Relaxed structures: Fm-3m Al(100) on P-43m Cu3NbSe4(100)

8 cells of Al(100) on 2 of Cu3NbSe4(100), with [010] along [011]; the film is strained by −0.1% and −0.1% in the plane and +0.2% along its normal. The learned potential PET-MAD placed the film on the substrate, for up to three pairs of terminations. DFT then relaxed up to 6 Å on each side of the interface, with the rest of the substrate held and the rest of the film rigid, and the same atoms of each slab alone.

The interface (Al48Cu24Nb8Se32), relaxed in r2SCAN+rVV10:
112
Lattice="5.6223 5.6223 0 -5.6223 5.6223 0 0 0 48" pbc="T T F"
Cu 2.804 2.813 7.17
Se 1.373 1.376 8.305
Se -1.383 4.239 8.284
Se 1.382 7.003 8.281
Se -1.377 9.865 8.303
Nb 2.81 8.432 9.615
Cu -0.012 2.856 9.706
Cu -2.77 5.608 9.704
Cu 2.76 5.633 9.706
Cu 0.01 8.381 9.706
Nb 2.809 2.81 9.754
Se 1.393 4.223 11.141
Se -1.401 7.014 11.139
Se 4.21 7.029 11.076
Se 1.406 9.831 11.076
Cu -2.811 2.811 12.498
Cu 2.811 2.811 12.498
Se 1.397 1.397 13.895
Se -1.397 4.226 13.895
Se 4.226 4.226 13.895
Se 1.397 7.019 13.895
Nb -2.811 2.811 15.309
Cu 0 2.811 15.309
Nb 2.811 2.811 15.309
Cu -2.811 5.622 15.309
Cu 2.811 5.622 15.309
Cu 0 8.433 15.309
Se -1.397 1.397 16.724
Se -4.226 4.226 16.724
Se 1.397 4.226 16.724
Se -1.397 7.019 16.724
Cu -2.811 2.811 18.12
Cu 2.811 2.811 18.12
Se 1.397 1.397 19.517
Se -1.397 4.226 19.517
Se 4.226 4.226 19.517
Se 1.397 7.019 19.517
Nb -2.811 2.811 20.932
Cu 0 2.811 20.932
Nb 2.811 2.811 20.932
Cu -2.811 5.622 20.932
Cu 2.811 5.622 20.932
Cu 0 8.433 20.932
Se -1.397 1.397 22.346
Se -4.226 4.226 22.346
Se 1.397 4.226 22.346
Se -1.397 7.019 22.346
Cu -2.807 2.815 23.701
Cu 2.815 2.815 23.738
Se 1.408 1.407 25.12
Se -1.379 4.242 25.058
Se 4.226 4.225 25.117
Se 1.391 7.012 25.062
Nb -2.805 2.817 26.449
Cu 0.014 2.859 26.483
Cu -2.762 5.635 26.483
Cu 2.777 5.621 26.483
Cu -0.001 8.399 26.483
Nb 2.817 2.817 26.559
Se -1.385 1.399 27.853
Se -4.223 4.237 27.853
Se 1.383 4.252 27.923
Se -1.369 7.005 27.923
Cu -2.802 2.821 29.323
Al 1.43 4.212 30.755
Al -1.411 7.054 30.755
Al -1.393 1.413 30.873
Al 1.373 1.375 30.877
Al -4.21 4.23 30.873
Al -1.369 4.255 30.859
Al 4.267 4.269 30.877
Al 1.387 7.011 30.859
Al 0.014 2.833 32.837
Al 2.821 2.822 32.786
Al -2.791 5.637 32.837
Al 0.01 5.633 32.839
Al 2.81 5.629 32.837
Al 0.006 8.434 32.837
Al 0.01 0.011 32.907
Al -2.802 2.822 32.883
Al 1.414 4.229 34.831
Al -1.394 7.038 34.831
Al -1.391 1.412 34.855
Al 1.428 1.43 34.863
Al -4.211 4.233 34.855
Al -1.393 4.231 34.866
Al 4.214 4.215 34.863
Al 1.412 7.036 34.866
Al 0.01 0.012 36.935
Al -2.801 2.823 36.935
Al 0.01 2.823 36.935
Al 2.821 2.823 36.935
Al -2.801 5.634 36.935
Al 0.01 5.634 36.935
Al 2.821 5.634 36.935
Al 0.01 8.445 36.935
Al -1.397 1.416 38.95
Al 1.414 1.416 38.95
Al -4.209 4.227 38.95
Al -1.397 4.227 38.95
Al 1.414 4.227 38.95
Al 4.225 4.227 38.95
Al -1.397 7.038 38.95
Al 1.414 7.038 38.95
Al 0.008 0.009 40.98
Al -2.803 2.82 40.98
Al 0.008 2.82 40.98
Al 2.819 2.82 40.98
Al -2.803 5.631 40.98
Al 0.008 5.631 40.98
Al 2.819 5.631 40.98
Al 0.008 8.442 40.98

The strained slab of Fm-3m Al(100) alone (Al48), relaxed in r2SCAN+rVV10:
48
Lattice="5.6223 5.6223 0 -5.6223 5.6223 0 0 0 24" pbc="T T F"
Al -1.391 1.421 6.915
Al 1.42 1.421 6.915
Al -4.202 4.232 6.915
Al -1.391 4.232 6.915
Al 1.42 4.232 6.915
Al 4.232 4.232 6.915
Al -1.391 7.043 6.915
Al 1.42 7.043 6.915
Al 0.015 0.016 8.924
Al -2.796 2.827 8.924
Al 0.015 2.827 8.924
Al 2.826 2.827 8.924
Al -2.796 5.638 8.924
Al 0.015 5.638 8.924
Al 2.826 5.638 8.924
Al 0.015 8.449 8.924
Al -1.391 1.421 10.933
Al 1.421 1.421 10.933
Al -4.202 4.232 10.933
Al -1.391 4.232 10.933
Al 1.421 4.232 10.933
Al 4.232 4.232 10.933
Al -1.391 7.043 10.933
Al 1.421 7.043 10.933
Al 0.015 0.016 13.011
Al -2.796 2.827 13.011
Al 0.015 2.827 13.011
Al 2.826 2.827 13.011
Al -2.796 5.638 13.011
Al 0.015 5.638 13.011
Al 2.826 5.638 13.011
Al 0.015 8.449 13.011
Al -1.393 1.42 15.026
Al 1.419 1.42 15.026
Al -4.204 4.231 15.026
Al -1.393 4.231 15.026
Al 1.419 4.231 15.026
Al 4.23 4.231 15.026
Al -1.393 7.042 15.026
Al 1.418 7.042 15.026
Al 0.013 0.013 17.056
Al -2.798 2.824 17.056
Al 0.013 2.824 17.056
Al 2.824 2.824 17.056
Al -2.798 5.635 17.056
Al 0.013 5.635 17.056
Al 2.824 5.635 17.056
Al 0.013 8.446 17.056
